Relaxed structures from a DFT study of Al at the coincidence interface of Cu(111) with Ru(0001)

They can include metastable forms and reference structures, such as a clean host or a free molecule. Learned potentials proposed many of the starting structures, and made any amorphous part.

A periodic cell (AlCu90Ru48), relaxed in r2SCAN with the first 25 atoms held:
139
Lattice="8.8487 2.1895 0 -6.3205 6.5684 0 0 0 23.3596" pbc="T T T"
Ru 1.865 1.82 19.224
Ru -0.64 2.51 19.224
Ru 6.286 2.876 19.211
Ru 3.736 3.631 19.201
Ru 1.248 4.398 19.211
Ru -1.245 5.075 19.206
Ru 5.706 5.415 19.201
Ru -3.764 5.81 19.211
Ru 3.176 6.228 19.201
Ru -6.305 6.564 19.224
Ru 0.625 6.946 19.206
Ru -1.931 7.631 19.206
Cu 0.414 1.442 21.442
Cu 3.009 1.428 21.478
Cu 5.542 1.465 21.459
Cu 1.751 3.516 21.503
Cu -0.872 3.696 21.478
Cu 6.797 3.752 21.503
Cu 0.398 5.747 21.459
Cu -4.779 5.815 21.503
Cu -2.171 5.871 21.459
Cu 1.633 7.959 21.478
Cu 4.341 3.645 21.597
Cu -3.459 3.742 21.597
Cu 2.886 5.696 21.597
Cu 1.685 0.738 0.175
Cu -2.118 2.923 0.221
Cu 0.396 2.897 0.175
Cu 2.965 2.902 0.222
Cu 5.526 2.895 0.232
Cu 8.02 2.89 0.175
Cu -3.392 5.144 0.232
Cu -0.875 5.102 0.189
Cu 1.647 5.054 0.233
Cu -2.09 7.304 0.189
Cu 0.425 7.255 0.189
Cu 2.934 7.267 0.222
Cu 4.21 5.094 0.281
Cu -0.845 2.163 2.257
Cu 1.678 2.185 2.258
Cu 4.225 2.183 2.271
Cu 6.764 2.161 2.264
Cu -2.116 4.369 2.271
Cu 0.399 4.355 2.265
Cu 2.942 4.362 2.296
Cu 5.486 4.359 2.295
Cu 1.69 6.544 2.272
Cu -5.884 6.559 2.258
Cu -3.366 6.58 2.265
Cu -0.84 6.555 2.252
Cu 4.218 6.564 2.296
Cu 0.431 1.449 4.332
Cu 5.491 1.446 4.314
Cu 2.952 1.464 4.324
Cu -3.361 3.633 4.347
Cu -0.845 3.623 4.326
Cu 1.678 3.642 4.338
Cu 4.218 3.639 4.347
Cu 6.756 3.621 4.336
Cu -4.615 5.839 4.336
Cu -2.099 5.83 4.315
Cu 0.428 5.824 4.316
Cu 2.961 5.831 4.348
Cu 1.713 8.014 4.324
Cu 1.704 0.734 6.405
Cu -2.095 2.88 6.402
Cu 0.423 2.906 6.407
Cu 2.94 2.927 6.401
Cu 5.484 2.905 6.392
Cu 8.033 2.902 6.405
Cu -3.347 5.091 6.392
Cu -0.829 5.083 6.364
Cu 1.699 5.11 6.396
Cu 4.227 5.098 6.415
Cu -2.103 7.297 6.361
Cu 0.452 7.297 6.362
Cu 2.992 7.301 6.402
Cu 4.173 2.197 8.436
Cu -2.073 4.311 8.443
Cu -3.358 6.535 8.449
Al -0.82 6.561 8.404
Cu 1.749 6.602 8.443
Cu -0.823 2.162 8.495
Cu 1.687 2.19 8.492
Cu 6.749 2.199 8.451
Cu 0.461 4.376 8.458
Cu 2.961 4.397 8.483
Cu 5.474 4.351 8.482
Cu 4.259 6.547 8.482
Cu -5.861 6.57 8.493
Cu 5.36 1.464 10.448
Cu 2.903 1.324 10.531
Cu -0.684 3.647 10.544
Cu -2.007 5.713 10.453
Cu 0.519 5.96 10.463
Cu 1.637 8.145 10.539
Cu 0.44 1.451 10.592
Cu -3.299 3.594 10.576
Cu 4.157 3.623 10.572
Cu 1.751 3.679 10.558
Cu 6.696 3.67 10.557
Cu -4.596 5.762 10.556
Cu 2.991 5.899 10.579
Ru 3.396 2.19 12.826
Ru 0.821 2.88 12.813
Ru 7.818 3.244 12.813
Ru -1.721 3.632 12.827
Ru 5.294 4 12.828
Ru 2.736 4.689 12.829
Ru 0.182 5.404 12.844
Ru -2.346 6.217 12.844
Ru 4.608 6.557 12.829
Ru -4.849 6.931 12.813
Ru 2.111 7.233 12.826
Ru -0.376 7.998 12.843
Ru 1.894 1.807 14.939
Ru -0.642 2.529 14.939
Ru 6.318 2.898 14.938
Ru 1.262 4.353 14.94
Ru -1.279 5.083 14.926
Ru -3.801 5.815 14.941
Ru 0.635 6.902 14.926
Ru -1.897 7.649 14.923
Ru 2.528 8.729 14.941
Ru 3.79 3.634 14.958
Ru 5.676 5.448 14.959
Ru 3.162 6.174 14.962
Ru 3.364 2.167 17.099
Ru 0.834 2.902 17.098
Ru 7.788 3.257 17.099
Ru -1.688 3.626 17.098
Ru 5.258 3.984 17.117
Ru 2.728 4.73 17.116
Ru 0.2 5.458 17.078
Ru -2.315 6.184 17.08
Ru 4.639 6.548 17.118
Ru -4.845 6.914 17.099
Ru 2.101 7.28 17.099
Ru -0.428 8 17.08

A slab (AlCu90Ru48), relaxed in r2SCAN with the first 25 atoms held:
139
Lattice="8.8487 2.1895 0 -6.3205 6.5684 0 0 0 34.05" pbc="T T F"
Ru 1.866 1.82 12.896
Ru -0.639 2.51 12.896
Ru 6.286 2.876 12.884
Ru 3.737 3.631 12.874
Ru 1.248 4.398 12.884
Ru -1.245 5.075 12.879
Ru 5.706 5.415 12.874
Ru -3.764 5.81 12.884
Ru 3.176 6.228 12.874
Ru -6.305 6.564 12.896
Ru 0.625 6.947 12.879
Ru -1.93 7.631 12.879
Cu 0.414 1.442 15.114
Cu 5.542 1.466 15.132
Cu 0.399 5.747 15.132
Cu -2.17 5.871 15.132
Cu 3.009 1.429 15.15
Cu 1.751 3.516 15.176
Cu -0.872 3.696 15.15
Cu 6.798 3.752 15.176
Cu -4.779 5.815 15.176
Cu 1.633 7.959 15.15
Cu 4.342 3.646 15.269
Cu -3.458 3.742 15.269
Cu 2.887 5.697 15.269
Ru 3.356 2.173 6.508
Ru 0.828 2.9 6.508
Ru 7.785 3.263 6.508
Ru -1.699 3.627 6.508
Ru 5.254 3.995 6.511
Ru 2.727 4.726 6.511
Ru 0.198 5.454 6.505
Ru -2.33 6.185 6.505
Ru 4.624 6.549 6.511
Ru -4.856 6.917 6.508
Ru 2.098 7.28 6.508
Ru -0.433 8.009 6.505
Ru 1.885 1.807 8.613
Ru -0.643 2.535 8.613
Ru 6.309 2.902 8.607
Ru 3.78 3.632 8.605
Ru 1.255 4.361 8.606
Ru -1.275 5.088 8.599
Ru 5.677 5.453 8.605
Ru -3.803 5.819 8.606
Ru 3.152 6.186 8.604
Ru 0.624 6.916 8.599
Ru -1.909 7.646 8.6
Ru 2.519 8.74 8.613
Ru 3.361 2.171 10.775
Ru 0.833 2.907 10.78
Ru 7.785 3.262 10.781
Ru -1.691 3.63 10.775
Ru 5.255 3.99 10.788
Ru 2.728 4.734 10.787
Ru 0.201 5.462 10.753
Ru -2.319 6.185 10.753
Ru 4.636 6.55 10.787
Ru -4.848 6.915 10.78
Ru 2.1 7.283 10.775
Ru -0.432 8.005 10.754
Cu 1.682 0.729 17.213
Cu 0.393 2.889 17.213
Cu 8.016 2.882 17.213
Cu -0.877 5.095 17.229
Cu 0.42 7.248 17.228
Cu -2.093 7.295 17.229
Cu -2.121 2.916 17.258
Cu 2.962 2.894 17.258
Cu 5.521 2.887 17.27
Cu 1.644 5.047 17.27
Cu -3.395 5.136 17.272
Cu 4.206 5.086 17.315
Cu 2.93 7.26 17.258
Cu 6.752 2.149 19.308
Cu -0.853 2.153 19.3
Cu 1.672 2.17 19.3
Cu 4.215 2.167 19.316
Cu 0.395 4.344 19.31
Cu 2.934 4.349 19.333
Cu 5.476 4.347 19.332
Cu -2.122 4.358 19.316
Cu -5.898 6.545 19.3
Cu -0.849 6.542 19.303
Cu 1.678 6.532 19.314
Cu -3.375 6.565 19.311
Cu 4.207 6.55 19.333
Cu 0.411 1.425 21.372
Cu 2.938 1.432 21.378
Cu 5.471 1.423 21.375
Cu -3.381 3.614 21.384
Cu -0.856 3.61 21.374
Cu 1.669 3.615 21.382
Cu 4.202 3.614 21.386
Cu 6.735 3.608 21.377
Cu -4.642 5.811 21.378
Cu -2.116 5.807 21.375
Cu 0.41 5.803 21.376
Cu 2.938 5.806 21.386
Cu 1.68 7.992 21.375
Cu 1.672 0.695 23.445
Cu -2.118 2.879 23.438
Cu 0.409 2.882 23.445
Cu 2.937 2.882 23.449
Cu 5.465 2.878 23.442
Cu 7.993 2.882 23.443
Cu -3.382 5.075 23.437
Cu -0.853 5.071 23.439
Cu 1.673 5.073 23.447
Cu 4.199 5.072 23.443
Cu -2.118 7.261 23.442
Cu 0.41 7.261 23.444
Cu 2.937 7.266 23.444
Cu -0.858 2.147 25.501
Cu 1.67 2.147 25.506
Cu 4.2 2.146 25.505
Cu 6.724 2.149 25.502
Cu -2.126 4.333 25.495
Cu 0.405 4.337 25.505
Cu 2.935 4.336 25.504
Cu 5.462 4.34 25.497
Cu -5.915 6.525 25.506
Cu -3.387 6.526 25.5
Cu -0.858 6.522 25.5
Cu 1.675 6.527 25.503
Cu 4.203 6.525 25.497
Cu 0.407 1.412 27.544
Cu 2.933 1.415 27.544
Cu 5.463 1.411 27.541
Cu 1.667 3.601 27.545
Cu 0.406 5.793 27.541
Cu 1.667 7.981 27.542
Cu -0.856 3.604 27.557
Cu 4.197 3.598 27.558
Cu 6.73 3.599 27.558
Cu -4.655 5.794 27.557
Cu -2.122 5.797 27.555
Cu 2.928 5.79 27.558
Al -3.388 3.601 27.688

A slab (AlCu90Ru48), relaxed in r2SCAN with the first 25 atoms held:
139
Lattice="8.8487 2.1895 0 -6.3205 6.5684 0 0 0 34.05" pbc="T T F"
Ru 1.866 1.82 12.896
Ru -0.639 2.51 12.896
Ru 6.286 2.876 12.884
Ru 3.737 3.631 12.874
Ru 1.248 4.398 12.884
Ru -1.245 5.075 12.879
Ru 5.706 5.415 12.874
Ru -3.764 5.81 12.884
Ru 3.176 6.228 12.874
Ru -6.305 6.564 12.896
Ru 0.625 6.947 12.879
Ru -1.93 7.631 12.879
Cu 0.414 1.442 15.114
Cu 5.542 1.466 15.132
Cu 0.399 5.747 15.132
Cu -2.17 5.871 15.132
Cu 3.009 1.429 15.15
Cu 1.751 3.516 15.176
Cu -0.872 3.696 15.15
Cu 6.798 3.752 15.176
Cu -4.779 5.815 15.176
Cu 1.633 7.959 15.15
Cu 4.342 3.646 15.269
Cu -3.458 3.742 15.269
Cu 2.887 5.697 15.269
Ru 3.355 2.176 6.51
Ru 0.826 2.903 6.51
Ru 7.783 3.266 6.51
Ru -1.701 3.63 6.51
Ru 5.253 3.998 6.513
Ru 2.725 4.729 6.512
Ru 0.197 5.457 6.506
Ru -2.331 6.188 6.507
Ru 4.623 6.552 6.512
Ru -4.857 6.92 6.51
Ru 2.097 7.283 6.51
Ru -0.434 8.012 6.507
Ru 1.883 1.809 8.614
Ru -0.644 2.537 8.614
Ru 6.308 2.904 8.608
Ru 3.779 3.635 8.607
Ru 1.254 4.363 8.607
Ru -1.276 5.09 8.601
Ru 5.676 5.455 8.606
Ru -3.804 5.821 8.607
Ru 3.151 6.188 8.606
Ru 0.623 6.919 8.6
Ru -1.91 7.649 8.601
Ru 2.518 8.743 8.614
Ru 3.361 2.172 10.775
Ru 0.832 2.908 10.781
Ru 7.784 3.263 10.781
Ru -1.692 3.631 10.776
Ru 5.254 3.991 10.789
Ru 2.728 4.735 10.788
Ru 0.2 5.463 10.754
Ru -2.319 6.186 10.753
Ru 4.636 6.551 10.788
Ru -4.848 6.916 10.781
Ru 2.099 7.284 10.776
Ru -0.433 8.006 10.754
Cu 1.68 0.729 17.212
Cu 0.391 2.889 17.212
Cu 8.014 2.882 17.213
Cu -0.879 5.096 17.229
Cu 0.419 7.248 17.229
Cu -2.095 7.295 17.229
Cu -2.123 2.916 17.258
Cu 2.961 2.893 17.257
Cu 5.519 2.887 17.271
Cu 1.643 5.047 17.269
Cu -3.396 5.136 17.27
Cu 4.205 5.085 17.315
Cu 2.928 7.259 17.257
Cu 6.75 2.149 19.311
Cu -0.856 2.154 19.3
Cu 1.668 2.17 19.298
Cu 4.212 2.169 19.317
Cu 0.391 4.344 19.307
Cu 2.933 4.348 19.332
Cu 5.475 4.348 19.335
Cu -2.125 4.359 19.315
Cu -5.9 6.543 19.297
Cu -0.852 6.543 19.304
Cu 1.676 6.531 19.314
Cu 4.206 6.55 19.331
Cu -3.379 6.565 19.308
Cu 0.407 1.422 21.367
Cu 2.933 1.434 21.375
Cu 5.467 1.425 21.378
Cu -3.381 3.616 21.387
Cu -0.861 3.611 21.374
Cu 1.666 3.614 21.377
Cu 4.202 3.615 21.39
Cu 6.732 3.608 21.383
Cu -4.644 5.81 21.376
Cu -2.123 5.811 21.372
Cu 0.407 5.802 21.373
Cu 2.942 5.805 21.384
Cu 1.68 7.988 21.375
Cu 1.669 0.692 23.439
Cu -2.124 2.879 23.447
Cu 0.404 2.873 23.437
Cu 2.936 2.883 23.446
Cu 7.991 2.876 23.444
Cu -3.388 5.076 23.443
Cu -0.867 5.076 23.435
Cu 1.676 5.076 23.439
Cu -2.128 7.267 23.442
Cu 0.406 7.265 23.442
Cu 2.939 7.264 23.444
Cu 5.463 2.882 23.453
Cu 4.204 5.075 23.452
Cu -0.865 2.137 25.509
Cu 1.674 2.138 25.507
Cu 4.196 2.15 25.509
Cu 6.723 2.149 25.509
Cu -2.138 4.336 25.507
Al 0.403 4.338 25.523
Cu 2.944 4.339 25.511
Cu 5.461 4.336 25.512
Cu -5.914 6.529 25.504
Cu -3.39 6.526 25.503
Cu -0.869 6.538 25.506
Cu 1.673 6.541 25.507
Cu 4.195 6.53 25.507
Cu 2.938 1.411 27.55
Cu -4.653 5.795 27.546
Cu 0.405 1.416 27.554
Cu 5.461 1.419 27.554
Cu -3.397 3.601 27.553
Cu -0.866 3.601 27.581
Cu 1.671 3.6 27.581
Cu 4.197 3.602 27.556
Cu 6.72 3.604 27.556
Cu -2.125 5.792 27.552
Cu 0.402 5.801 27.581
Cu 2.928 5.796 27.555
Cu 1.668 7.993 27.551

A slab (AlCu91Ru48), relaxed in r2SCAN with the first 25 atoms held:
140
Lattice="8.8487 2.1895 0 -6.3205 6.5684 0 0 0 34.05" pbc="T T F"
Ru 1.866 1.82 12.896
Ru -0.639 2.51 12.896
Ru 6.286 2.876 12.884
Ru 3.737 3.631 12.874
Ru 1.248 4.398 12.884
Ru -1.245 5.075 12.879
Ru 5.706 5.415 12.874
Ru -3.764 5.81 12.884
Ru 3.176 6.228 12.874
Ru -6.305 6.564 12.896
Ru 0.625 6.947 12.879
Ru -1.93 7.631 12.879
Cu 0.414 1.442 15.114
Cu 5.542 1.466 15.132
Cu 0.399 5.747 15.132
Cu -2.17 5.871 15.132
Cu 3.009 1.429 15.15
Cu 1.751 3.516 15.176
Cu -0.872 3.696 15.15
Cu 6.798 3.752 15.176
Cu -4.779 5.815 15.176
Cu 1.633 7.959 15.15
Cu 4.342 3.646 15.269
Cu -3.458 3.742 15.269
Cu 2.887 5.697 15.269
Al 2.517 8.737 4.58
Ru 3.364 2.173 6.508
Ru 0.831 2.909 6.51
Ru 7.74 3.313 6.478
Ru -1.704 3.63 6.507
Ru 5.254 4.001 6.51
Ru 2.725 4.722 6.512
Ru 0.201 5.448 6.505
Ru -2.324 6.19 6.505
Ru 4.631 6.544 6.511
Ru -4.79 6.934 6.475
Ru 2.079 7.214 6.476
Ru -0.44 8.008 6.506
Ru 1.888 1.81 8.62
Ru -0.643 2.537 8.621
Ru 6.307 2.903 8.614
Ru 3.781 3.632 8.601
Ru 1.256 4.361 8.598
Ru -1.274 5.088 8.595
Ru 5.677 5.454 8.596
Ru -3.8 5.818 8.613
Ru 3.154 6.184 8.614
Ru 0.624 6.915 8.606
Ru -1.908 7.647 8.591
Ru 2.52 8.741 8.602
Ru 3.363 2.171 10.777
Ru 0.833 2.906 10.781
Ru 7.787 3.259 10.775
Ru -1.692 3.631 10.777
Ru 5.254 3.991 10.79
Ru 2.728 4.733 10.79
Ru 0.201 5.461 10.755
Ru -2.317 6.186 10.754
Ru 4.636 6.55 10.788
Ru -4.851 6.915 10.773
Ru 2.101 7.287 10.77
Ru -0.432 8.005 10.753
Cu 1.682 0.729 17.213
Cu 0.393 2.889 17.214
Cu 8.015 2.883 17.212
Cu -0.877 5.095 17.23
Cu 0.42 7.248 17.23
Cu -2.093 7.295 17.229
Cu -2.122 2.916 17.258
Cu 2.962 2.894 17.258
Cu 5.521 2.888 17.27
Cu 1.644 5.047 17.27
Cu -3.395 5.136 17.271
Cu 4.206 5.087 17.315
Cu 2.929 7.26 17.257
Cu 6.75 2.15 19.31
Cu -0.855 2.153 19.299
Cu 1.67 2.17 19.299
Cu 4.213 2.167 19.316
Cu 0.392 4.344 19.31
Cu 2.933 4.349 19.332
Cu 5.475 4.348 19.333
Cu -2.125 4.357 19.316
Cu -5.899 6.543 19.298
Cu -0.852 6.541 19.304
Cu 1.676 6.531 19.315
Cu 4.205 6.55 19.333
Cu -3.378 6.564 19.31
Cu 0.408 1.426 21.369
Cu 2.936 1.433 21.376
Cu 5.468 1.426 21.375
Cu -3.384 3.616 21.387
Cu -0.861 3.612 21.375
Cu 1.666 3.616 21.379
Cu 4.201 3.616 21.387
Cu 6.732 3.611 21.379
Cu -4.645 5.811 21.379
Cu -2.121 5.809 21.376
Cu 0.406 5.804 21.375
Cu 2.937 5.806 21.387
Cu 1.679 7.993 21.375
Cu 1.67 0.697 23.44
Cu -2.122 2.883 23.444
Cu 0.404 2.883 23.44
Cu 2.932 2.886 23.444
Cu 5.463 2.884 23.444
Cu 7.992 2.884 23.441
Cu -3.386 5.076 23.444
Cu -0.86 5.073 23.439
Cu 1.668 5.074 23.443
Cu 4.198 5.074 23.449
Cu -2.123 7.265 23.439
Cu 0.407 7.263 23.44
Cu 2.935 7.265 23.445
Cu -0.862 2.146 25.5
Cu 1.666 2.148 25.5
Cu 4.195 2.147 25.5
Cu 6.724 2.147 25.499
Cu -2.126 4.337 25.5
Cu 0.402 4.336 25.498
Cu 2.93 4.337 25.502
Cu 5.459 4.336 25.502
Cu -5.917 6.527 25.5
Cu -3.39 6.527 25.499
Cu -0.861 6.527 25.497
Cu 1.667 6.527 25.5
Cu 4.196 6.527 25.503
Cu 0.402 1.415 27.542
Cu 2.931 1.415 27.541
Cu 5.459 1.414 27.541
Cu -3.389 3.604 27.544
Cu -0.862 3.604 27.542
Cu 1.666 3.604 27.542
Cu 4.195 3.604 27.543
Cu 6.723 3.604 27.544
Cu -4.654 5.794 27.542
Cu -2.125 5.794 27.54
Cu 0.402 5.794 27.54
Cu 2.931 5.794 27.543
Cu 1.667 7.983 27.542

A slab (AlCu91Ru48), relaxed in r2SCAN with the first 25 atoms held:
140
Lattice="8.8487 2.1895 0 -6.3205 6.5684 0 0 0 34.05" pbc="T T F"
Ru 1.866 1.82 12.896
Ru -0.639 2.51 12.896
Ru 6.286 2.876 12.884
Ru 3.737 3.631 12.874
Ru 1.248 4.398 12.884
Ru -1.245 5.075 12.879
Ru 5.706 5.415 12.874
Ru -3.764 5.81 12.884
Ru 3.176 6.228 12.874
Ru -6.305 6.564 12.896
Ru 0.625 6.947 12.879
Ru -1.93 7.631 12.879
Cu 0.414 1.442 15.114
Cu 5.542 1.466 15.132
Cu 0.399 5.747 15.132
Cu -2.17 5.871 15.132
Cu 3.009 1.429 15.15
Cu 1.751 3.516 15.176
Cu -0.872 3.696 15.15
Cu 6.798 3.752 15.176
Cu -4.779 5.815 15.176
Cu 1.633 7.959 15.15
Cu 4.342 3.646 15.269
Cu -3.458 3.742 15.269
Cu 2.887 5.697 15.269
Al 0.41 1.44 4.541
Ru 3.36 2.174 6.503
Ru 0.843 2.948 6.474
Ru 7.739 3.252 6.476
Ru -1.698 3.629 6.503
Ru 5.25 3.994 6.514
Ru 2.731 4.733 6.514
Ru 0.201 5.461 6.508
Ru -2.323 6.181 6.509
Ru 4.63 6.544 6.514
Ru -4.82 6.882 6.474
Ru 2.1 7.279 6.503
Ru -0.437 8.008 6.509
Ru 1.887 1.808 8.618
Ru -0.643 2.536 8.619
Ru 6.311 2.903 8.621
Ru 3.781 3.632 8.599
Ru 1.256 4.361 8.62
Ru -1.273 5.087 8.594
Ru 5.678 5.453 8.599
Ru -3.803 5.82 8.62
Ru 3.153 6.187 8.598
Ru 0.625 6.918 8.593
Ru -1.909 7.647 8.594
Ru 2.52 8.739 8.619
Ru 3.361 2.171 10.776
Ru 0.832 2.905 10.774
Ru 7.788 3.263 10.774
Ru -1.69 3.63 10.776
Ru 5.254 3.99 10.789
Ru 2.73 4.735 10.787
Ru 0.2 5.463 10.753
Ru -2.317 6.186 10.752
Ru 4.636 6.548 10.787
Ru -4.849 6.917 10.774
Ru 2.1 7.284 10.775
Ru -0.432 8.004 10.754
Cu 1.682 0.729 17.213
Cu 0.393 2.889 17.213
Cu 8.016 2.883 17.213
Cu -0.877 5.096 17.23
Cu 0.42 7.249 17.229
Cu -2.094 7.295 17.229
Cu -2.122 2.916 17.258
Cu 2.962 2.894 17.257
Cu 5.521 2.888 17.27
Cu 1.644 5.047 17.27
Cu -3.395 5.136 17.271
Cu 4.206 5.087 17.315
Cu 2.929 7.26 17.258
Cu 6.75 2.15 19.31
Cu -0.855 2.154 19.299
Cu 1.67 2.17 19.299
Cu 4.213 2.168 19.316
Cu 0.392 4.344 19.309
Cu 2.933 4.349 19.333
Cu 5.475 4.348 19.333
Cu -2.125 4.357 19.316
Cu -5.899 6.544 19.299
Cu -0.852 6.542 19.304
Cu 1.676 6.532 19.315
Cu 4.205 6.55 19.333
Cu -3.378 6.564 19.311
Cu 0.409 1.426 21.369
Cu 2.936 1.434 21.376
Cu 5.468 1.426 21.375
Cu -3.383 3.616 21.387
Cu -0.861 3.612 21.375
Cu 1.666 3.616 21.379
Cu 4.201 3.616 21.387
Cu 6.733 3.611 21.379
Cu -4.645 5.811 21.38
Cu -2.12 5.809 21.375
Cu 0.406 5.804 21.375
Cu 2.937 5.806 21.387
Cu 1.679 7.993 21.375
Cu 1.67 0.697 23.44
Cu -2.123 2.883 23.445
Cu 0.404 2.884 23.44
Cu 2.932 2.886 23.444
Cu 5.463 2.884 23.444
Cu 7.992 2.884 23.44
Cu -3.386 5.076 23.444
Cu -0.86 5.073 23.439
Cu 1.668 5.074 23.443
Cu 4.198 5.075 23.449
Cu -2.123 7.265 23.439
Cu 0.406 7.263 23.439
Cu 2.935 7.265 23.445
Cu -0.862 2.146 25.5
Cu 1.666 2.148 25.5
Cu 4.195 2.147 25.499
Cu 6.724 2.147 25.499
Cu -2.126 4.337 25.5
Cu 0.402 4.336 25.499
Cu 2.93 4.337 25.502
Cu 5.459 4.336 25.503
Cu -5.917 6.527 25.5
Cu -3.39 6.527 25.499
Cu -0.862 6.526 25.497
Cu 1.667 6.526 25.5
Cu 4.196 6.527 25.503
Cu 0.402 1.415 27.542
Cu 2.931 1.415 27.541
Cu 5.459 1.414 27.54
Cu -3.389 3.604 27.544
Cu -0.862 3.604 27.542
Cu 1.666 3.604 27.542
Cu 4.195 3.604 27.543
Cu 6.723 3.603 27.543
Cu -4.653 5.794 27.542
Cu -2.125 5.794 27.54
Cu 0.402 5.793 27.54
Cu 2.931 5.794 27.543
Cu 1.667 7.983 27.541
